Relaxed crystal structures

ScVRu2 (P4/mmm), relaxed in r2SCAN:
{"group": "P4/mmm", "cell": {"a": 3.063, "c": 6.294}, "sites": [["Sc", "1a", 0, 0, 0], ["V", "1b", 0, 0, 0.5], ["Ru", "2h", 0.5, 0.5, 0.2723]]}

YNbRu2 (Fm-3m), relaxed in r2SCAN:
{"group": "Fm-3m", "cell": {"a": 6.522}, "sites": [["Y", "4a", 0, 0, 0], ["Nb", "4b", 0.5, 0.5, 0.5], ["Ru", "8c", 0.25, 0.25, 0.25]]}

ScVOs2 (Fm-3m), relaxed in r2SCAN:
{"group": "Fm-3m", "cell": {"a": 6.184}, "sites": [["Sc", "4a", 0, 0, 0], ["V", "4b", 0.5, 0.5, 0.5], ["Os", "8c", 0.25, 0.25, 0.25]]}

ScVFe2 (Fm-3m), relaxed in r2SCAN:
{"group": "Fm-3m", "cell": {"a": 6.132}, "sites": [["Sc", "4a", 0, 0, 0], ["V", "4b", 0.5, 0.5, 0.5], ["Fe", "8c", 0.25, 0.25, 0.25]]}

YVRu2 (P4/mmm), relaxed in r2SCAN:
{"group": "P4/mmm", "cell": {"a": 3.105, "c": 6.78}, "sites": [["Y", "1a", 0, 0, 0], ["V", "1b", 0, 0, 0.5], ["Ru", "2h", 0.5, 0.5, 0.2949]]}

ScTaFe2 (Fm-3m), relaxed in r2SCAN:
{"group": "Fm-3m", "cell": {"a": 6.134}, "sites": [["Sc", "4a", 0, 0, 0], ["Ta", "4b", 0.5, 0.5, 0.5], ["Fe", "8c", 0.25, 0.25, 0.25]]}

CeNbRu2 (P4/mmm), relaxed in r2SCAN:
{"group": "P4/mmm", "cell": {"a": 3.131, "c": 7.306}, "sites": [["Ce", "1a", 0, 0, 0], ["Nb", "1b", 0, 0, 0.5], ["Ru", "2h", 0.5, 0.5, 0.2933]]}

PrNbRu2 (P4/mmm), relaxed in r2SCAN:
{"group": "P4/mmm", "cell": {"a": 3.214, "c": 7.246}, "sites": [["Pr", "1a", 0, 0, 0], ["Nb", "1b", 0, 0, 0.5], ["Ru", "2h", 0.5, 0.5, 0.2986]]}

ScVRu2 (P4/mmm), relaxed in r2SCAN:
{"group": "P4/mmm", "cell": {"a": 4.364, "c": 3.077}, "sites": [["Sc", "1a", 0, 0, 0], ["V", "1c", 0.5, 0.5, 0], ["Ru", "2e", 0, 0.5, 0.5]]}

YVRu2 (Fm-3m), relaxed in r2SCAN:
{"group": "Fm-3m", "cell": {"a": 6.366}, "sites": [["Y", "4a", 0, 0, 0], ["V", "4b", 0.5, 0.5, 0.5], ["Ru", "8c", 0.25, 0.25, 0.25]]}

ScNbRu2 (F-43m), relaxed in r2SCAN:
{"group": "F-43m", "cell": {"a": 6.339}, "sites": [["Sc", "4a", 0, 0, 0], ["Ru", "4b", 0.5, 0.5, 0.5], ["Nb", "4c", 0.25, 0.25, 0.25], ["Ru", "4d", 0.75, 0.75, 0.75]]}
